Relaxed structures: P6/mmm HfB2(10-11) on P6322 BaAl2O4(0001)

5 cells of HfB2(10-11) on 3 of BaAl2O4(0001), with [10-1-2] along [1-100]; the film is strained by +1.8% and −0.7% in the plane and +0.1% along its normal. The learned potential PET-MAD placed the film on the substrate, for up to three pairs of terminations. DFT then relaxed up to 6 Å on each side of the interface, with the rest of the substrate held and the rest of the film rigid, and the same atoms of each slab alone.

The interface (30 Al, 60 B, 15 Ba, 30 Hf and 60 O atoms), relaxed in r2SCAN+rVV10:
195
Lattice="0 8.9779 0 -7.7751 -4.489 0 0 0 48" pbc="T T F"
O -7.767 1.495 7.203
O -2.584 1.495 7.203
O -5.176 5.984 7.203
Ba -5.188 -0.001 7.462
Ba -0.005 -0.001 7.462
Ba -2.596 4.488 7.462
Al -5.183 -2.992 8.933
Al -2.592 1.497 8.933
Al 0 5.986 8.933
O -6.861 -2.911 9.509
O -4.279 -1.579 9.515
O -7.008 0.008 9.518
O -1.825 0.008 9.518
O -4.269 1.578 9.509
O -6.871 2.909 9.515
O -1.687 2.909 9.515
O -4.417 4.497 9.518
O -1.677 6.066 9.509
Al -2.593 -1.496 9.992
Al -5.184 2.993 9.992
Al -0.001 2.993 9.992
Ba -5.184 0.001 11.732
Ba -0.001 0.001 11.732
O -5.183 2.989 11.733
O 0 2.989 11.733
Ba -2.592 4.49 11.732
O -2.591 7.478 11.733
Al -2.592 -1.496 13.474
Al -5.183 2.993 13.474
Al 0 2.993 13.474
O -6.095 -1.579 13.951
O -3.361 0 13.951
O -6.095 1.579 13.951
O -0.911 1.579 13.951
O -3.503 2.91 13.951
O -5.952 4.489 13.951
O -0.769 4.489 13.951
O -3.503 6.068 13.951
O -0.911 7.399 13.951
Al -5.183 -2.993 14.429
Al -2.592 1.496 14.429
Al 0 5.985 14.429
O -5.183 -2.993 16.168
Ba -5.183 0 16.168
Ba 0 0 16.168
O -2.592 1.496 16.168
Ba -2.592 4.489 16.168
O 0 5.985 16.168
Al -5.183 -2.993 17.907
Al -2.592 1.496 17.907
Al 0 5.985 17.907
O -6.864 -2.91 18.384
O -4.272 -1.579 18.384
O -7.006 0 18.384
O -1.823 0 18.384
O -4.272 1.579 18.384
O -6.864 2.91 18.384
O -1.68 2.91 18.384
O -4.415 4.489 18.384
O -1.68 6.068 18.384
Al -2.592 -1.496 18.862
Al -5.183 2.993 18.862
Al 0 2.993 18.862
O -2.592 -1.496 20.601
Ba -5.183 0 20.601
Ba 0 0 20.601
O -5.183 2.993 20.601
O 0 2.993 20.601
Ba -2.592 4.489 20.601
Al -2.592 -1.496 22.34
Al -5.183 2.993 22.34
Al 0 2.993 22.34
O -6.095 -1.579 22.818
O -3.361 0 22.818
O -6.095 1.579 22.818
O -0.911 1.579 22.818
O -3.503 2.91 22.818
O -5.952 4.489 22.818
O -0.769 4.489 22.818
O -3.503 6.068 22.818
O -0.911 7.399 22.818
Al -7.757 1.482 23.296
Al -2.612 1.499 23.335
Al -5.171 5.972 23.327
Ba -2.518 4.665 24.875
Ba -5.184 0.046 24.96
Ba -0.033 0.314 25.041
O -7.642 1.014 24.986
O -2.738 1.446 25.113
O -5 5.84 25.082
O -1.55 7.077 26.332
O -6.566 3.081 26.49
Al -0.005 6.332 26.486
O -6.83 -1.978 26.607
Al -5.208 -2.61 26.746
Al -2.736 1.815 26.837
O -1.795 3.262 26.954
O -4.077 -1.334 27.103
O -4.362 1.825 27.541
Al -2.422 -1.184 27.645
Al -0.185 3.344 27.622
O -1.89 0.544 27.731
O -7.605 0.625 27.756
Al -5.451 3.221 27.791
O -5.083 4.997 27.897
B -7.74 -1.611 29.718
B -6.19 2.921 29.747
B -1.562 7.363 29.683
B -4.634 -1.516 29.758
Hf -7.741 0.999 29.807
Hf -1.514 0.997 29.802
Hf -4.6 1.095 29.767
B -3.056 2.976 29.808
Hf -6.132 -3.468 29.855
Hf -3.105 5.489 29.964
B -7.75 3.531 30.229
B -6.161 -0.957 30.255
B -3.099 -0.94 30.279
B -1.523 3.53 30.287
B -4.6 3.496 30.363
B -7.75 -4.296 31.69
B -6.18 0.222 31.683
B -3.08 0.227 31.695
B -4.634 4.691 31.724
B -1.512 4.697 31.714
Hf -7.73 -1.751 32.073
Hf -4.632 -1.748 32.134
Hf -6.191 2.733 32.085
Hf -3.065 2.735 32.144
Hf -1.526 7.226 32.071
B -7.732 0.789 32.396
B -4.624 0.781 32.394
B -1.516 0.78 32.392
B -6.189 5.265 32.396
B -3.067 5.271 32.414
B -6.189 -2.594 33.865
B -7.739 1.901 33.862
B -4.633 1.897 33.862
B -1.513 1.893 33.866
B -3.069 6.388 33.868
Hf -6.184 -0.048 34.213
Hf -3.071 -0.046 34.214
Hf -7.74 4.436 34.21
Hf -4.632 4.446 34.221
Hf -1.508 4.444 34.222
B -7.735 -2.024 34.57
B -4.625 -2.024 34.57
B -6.18 2.465 34.57
B -3.07 2.465 34.57
B -1.515 6.954 34.57
B -7.734 -0.889 35.999
B -4.624 -0.889 35.999
B -6.179 3.6 35.999
B -3.069 3.6 35.999
B -1.514 8.089 35.999
Hf -6.181 -2.861 36.346
Hf -7.736 1.628 36.346
Hf -4.626 1.628 36.346
Hf -1.516 1.628 36.346
Hf -3.071 6.117 36.346
B -6.18 -0.329 36.696
B -3.07 -0.329 36.696
B -7.735 4.16 36.696
B -4.625 4.16 36.696
B -1.515 4.16 36.696
B -7.734 -3.688 38.146
B -6.179 0.801 38.146
B -3.069 0.801 38.146
B -4.624 5.29 38.146
B -1.514 5.29 38.146
Hf -7.735 -1.151 38.446
Hf -4.625 -1.151 38.446
Hf -6.18 3.338 38.446
Hf -3.07 3.338 38.446
Hf -1.515 7.827 38.446
B -6.18 -3.105 38.831
B -7.735 1.384 38.831
B -4.625 1.384 38.831
B -1.515 1.384 38.831
B -3.07 5.873 38.831
B -6.18 -1.94 40.37
B -7.735 2.549 40.37
B -4.625 2.549 40.37
B -1.515 2.549 40.37
B -3.07 7.037 40.37
Hf -7.736 -3.91 40.58
Hf -6.181 0.579 40.58
Hf -3.071 0.579 40.58
Hf -4.626 5.068 40.58
Hf -1.516 5.068 40.58
B -7.734 -1.301 40.835
B -4.624 -1.301 40.835
B -6.179 3.188 40.835
B -3.069 3.188 40.835
B -1.514 7.677 40.835

The strained slab of P6/mmm HfB2(10-11) alone (60 B and 30 Hf atoms), relaxed in r2SCAN+rVV10:
90
Lattice="0 8.9779 0 -7.7751 -4.489 0 0 0 25.6" pbc="T T F"
B -7.736 -1.642 7.214
B -4.626 -1.642 7.214
B -6.181 2.847 7.214
B -3.071 2.847 7.214
B -1.516 7.336 7.214
Hf -6.176 -3.49 7.464
Hf -7.731 0.999 7.464
Hf -4.621 0.999 7.464
Hf -1.511 0.999 7.464
Hf -3.066 5.488 7.464
B -6.178 -0.998 7.713
B -3.068 -0.998 7.713
B -7.733 3.491 7.713
B -4.623 3.491 7.713
B -1.513 3.491 7.713
B -7.735 -4.314 9.217
B -6.18 0.175 9.217
B -3.07 0.175 9.217
B -4.625 4.664 9.217
B -1.515 4.664 9.217
Hf -7.729 -1.78 9.621
Hf -4.619 -1.78 9.621
Hf -6.174 2.709 9.621
Hf -3.064 2.709 9.621
Hf -1.509 7.198 9.621
B -7.73 0.751 9.922
B -4.62 0.751 9.922
B -1.51 0.751 9.922
B -6.175 5.24 9.922
B -3.065 5.24 9.922
B -6.176 -2.615 11.386
B -7.731 1.874 11.386
B -4.621 1.874 11.386
B -1.511 1.874 11.386
B -3.066 6.363 11.386
Hf -6.176 -0.073 11.729
Hf -3.066 -0.073 11.729
Hf -7.731 4.416 11.729
Hf -4.621 4.416 11.729
Hf -1.511 4.416 11.729
B -7.729 -2.046 12.087
B -4.619 -2.046 12.087
B -6.174 2.443 12.087
B -3.064 2.443 12.087
B -1.509 6.932 12.087
B -7.728 -0.911 13.517
B -4.618 -0.911 13.517
B -6.173 3.578 13.517
B -3.063 3.578 13.517
B -1.508 8.067 13.517
Hf -6.175 -2.884 13.863
Hf -7.73 1.605 13.863
Hf -4.62 1.605 13.863
Hf -1.51 1.605 13.863
Hf -3.065 6.094 13.863
B -6.174 -0.351 14.213
B -3.064 -0.351 14.213
B -7.729 4.137 14.213
B -4.619 4.137 14.213
B -1.509 4.137 14.213
B -7.728 -3.711 15.664
B -6.173 0.778 15.664
B -3.063 0.778 15.664
B -4.618 5.267 15.664
B -1.508 5.267 15.664
Hf -7.729 -1.173 15.964
Hf -4.619 -1.173 15.964
Hf -6.174 3.316 15.964
Hf -3.064 3.316 15.964
Hf -1.509 7.805 15.964
B -6.174 -3.127 16.349
B -7.729 1.362 16.349
B -4.619 1.362 16.349
B -1.509 1.362 16.349
B -3.064 5.851 16.349
B -6.174 -1.963 17.887
B -7.729 2.526 17.887
B -4.619 2.526 17.887
B -1.509 2.526 17.887
B -3.064 7.015 17.887
Hf -7.73 -3.933 18.098
Hf -6.175 0.556 18.098
Hf -3.065 0.556 18.098
Hf -4.62 5.045 18.098
Hf -1.51 5.045 18.098
B -7.728 -1.323 18.352
B -4.618 -1.323 18.352
B -6.173 3.166 18.352
B -3.063 3.166 18.352
B -1.508 7.655 18.352

The interface (30 Al, 60 B, 15 Ba, 30 Hf and 60 O atoms), relaxed in r2SCAN+rVV10:
195
Lattice="0 8.9779 0 -7.7751 -4.489 0 0 0 48" pbc="T T F"
Al -5.19 -2.994 7.255
Al -2.599 1.495 7.255
Al -0.007 5.984 7.255
O -6.856 -2.897 7.466
O -4.275 -1.601 7.486
O -7.033 0.004 7.473
O -1.85 0.004 7.473
O -4.264 1.592 7.466
O -6.867 2.888 7.486
O -1.684 2.888 7.486
O -4.442 4.493 7.473
O -1.673 6.081 7.466
Al -2.597 -1.498 7.906
Al -5.188 2.991 7.906
Al -0.005 2.991 7.906
Ba -5.188 -0.001 9.639
Ba -0.004 -0.001 9.639
Ba -2.596 4.488 9.639
O -7.771 -1.499 9.655
O -5.179 2.99 9.655
O -2.587 7.479 9.655
Al -2.592 -1.496 11.394
Al -5.183 2.993 11.394
Al 0 2.993 11.394
O -6.095 -1.579 11.871
O -3.361 0 11.871
O -6.095 1.579 11.871
O -0.911 1.579 11.871
O -3.503 2.91 11.871
O -5.952 4.489 11.871
O -0.769 4.489 11.871
O -3.503 6.068 11.871
O -0.911 7.399 11.871
Al -5.183 -2.993 12.349
Al -2.592 1.496 12.349
Al 0 5.985 12.349
O -5.183 -2.993 14.088
Ba -5.183 0 14.088
Ba 0 0 14.088
O -2.592 1.496 14.088
Ba -2.592 4.489 14.088
O 0 5.985 14.088
Al -5.183 -2.993 15.827
Al -2.592 1.496 15.827
Al 0 5.985 15.827
O -6.864 -2.91 16.305
O -4.272 -1.579 16.305
O -7.006 0 16.305
O -1.823 0 16.305
O -4.272 1.579 16.305
O -6.864 2.91 16.305
O -1.68 2.91 16.305
O -4.415 4.489 16.305
O -1.68 6.068 16.305
Al -2.592 -1.496 16.782
Al -5.183 2.993 16.782
Al 0 2.993 16.782
O -2.592 -1.496 18.521
Ba -5.183 0 18.521
Ba 0 0 18.521
O -5.183 2.993 18.521
O 0 2.993 18.521
Ba -2.592 4.489 18.521
Al -2.592 -1.496 20.261
Al -5.183 2.993 20.261
Al 0 2.993 20.261
O -6.095 -1.579 20.738
O -3.361 0 20.738
O -6.095 1.579 20.738
O -0.911 1.579 20.738
O -3.503 2.91 20.738
O -5.952 4.489 20.738
O -0.769 4.489 20.738
O -3.503 6.068 20.738
O -0.911 7.399 20.738
Al -5.183 -2.993 21.215
Al -2.592 1.496 21.215
Al 0 5.985 21.215
Ba -7.758 4.483 22.911
Ba -2.559 4.493 22.949
O -0.102 5.996 22.925
Ba -5.126 0 22.961
O -2.538 1.582 22.958
O -5.247 5.878 22.984
Al -7.69 1.507 24.637
Al -2.496 1.542 24.706
Al -5.165 5.944 24.748
O -4.136 -1.64 25.014
O -6.91 -0.01 24.991
O -6.732 2.924 24.967
O -1.789 -0.005 25.096
O -4.163 1.633 25.189
O -1.537 6.143 25.246
O -1.547 2.903 25.259
O -6.759 -2.813 25.425
O -4.439 4.471 25.374
Al -2.539 7.505 25.681
Al -7.667 -1.368 25.818
Al -5.177 2.922 25.784
Ba -5.045 -0.073 27.085
Ba -7.756 4.247 27.099
Ba -2.442 4.621 27.161
O -2.628 -1.424 27.453
O -7.616 -0.856 27.521
O -5.585 2.59 27.487
Hf -2.807 -1.303 29.577
Hf -7.565 -0.438 29.612
Hf -5.926 2.379 29.606
B -0.565 6.382 29.644
B -5.238 -1.707 29.678
B -3.671 1.005 29.667
B -6.816 4.644 29.727
B -2.176 3.684 29.755
Hf -1.325 1.429 29.993
Hf -4.434 5.03 30.003
B -6.577 -2.712 30.242
B -5.005 -0.033 30.16
B -3.47 2.67 30.238
B -1.898 5.346 30.2
B -0.334 8.053 30.191
B -6.027 0.558 31.614
B -7.579 -2.119 31.671
B -1.362 -0.356 31.659
B -4.487 3.239 31.671
B -2.902 5.952 31.664
Hf -3.555 0.909 32.047
Hf -0.426 6.302 32.019
Hf -5.095 -1.759 32.051
Hf -2.001 3.618 32.083
Hf -6.665 4.517 32.074
B -7.289 -0.497 32.349
B -5.745 2.178 32.348
B -2.624 -1.407 32.365
B -1.075 1.288 32.383
B -4.184 4.88 32.388
B -3.601 -0.843 33.82
B -2.05 1.847 33.828
B -6.716 2.742 33.816
B -0.488 4.551 33.817
B -5.157 5.446 33.829
Hf -7.36 -2.257 34.172
Hf -1.137 -0.476 34.172
Hf -5.798 0.426 34.161
Hf -4.257 3.118 34.173
Hf -2.687 5.818 34.173
B -4.87 -1.906 34.528
B -3.315 0.787 34.528
B -1.76 3.48 34.528
B -6.425 4.378 34.528
B -0.205 6.174 34.528
B -7.408 -4.032 35.958
B -5.853 -1.339 35.958
B -4.298 1.354 35.958
B -2.743 4.048 35.958
B -1.188 6.741 35.958
Hf -3.366 -0.977 36.304
Hf -1.811 1.716 36.304
Hf -6.476 2.614 36.304
Hf -0.256 4.41 36.304
Hf -4.921 5.307 36.304
B -7.115 -2.405 36.654
B -5.56 0.288 36.654
B -4.005 2.982 36.654
B -2.45 5.675 36.654
B -0.895 8.368 36.654
B -1.874 -0.046 38.105
B -6.539 0.852 38.105
B -0.319 2.647 38.105
B -4.984 3.545 38.105
B -3.429 6.239 38.105
Hf -5.626 -1.469 38.405
Hf -4.071 1.224 38.405
Hf -2.516 3.917 38.405
Hf -7.181 4.815 38.405
Hf -0.961 6.611 38.405
B -3.156 -1.1 38.789
B -1.601 1.593 38.789
B -6.266 2.491 38.789
B -0.046 4.287 38.789
B -4.711 5.185 38.789
B -5.72 -3.211 40.328
B -4.165 -0.518 40.328
B -2.61 2.175 40.328
B -7.275 3.073 40.328
B -1.055 4.869 40.328
Hf -1.681 -0.155 40.539
Hf -6.346 0.743 40.539
Hf -0.126 2.538 40.539
Hf -4.791 3.436 40.539
Hf -3.236 6.129 40.539
B -5.497 -1.546 40.793
B -3.942 1.148 40.793
B -2.386 3.841 40.793
B -7.052 4.739 40.793
B -0.831 6.535 40.793
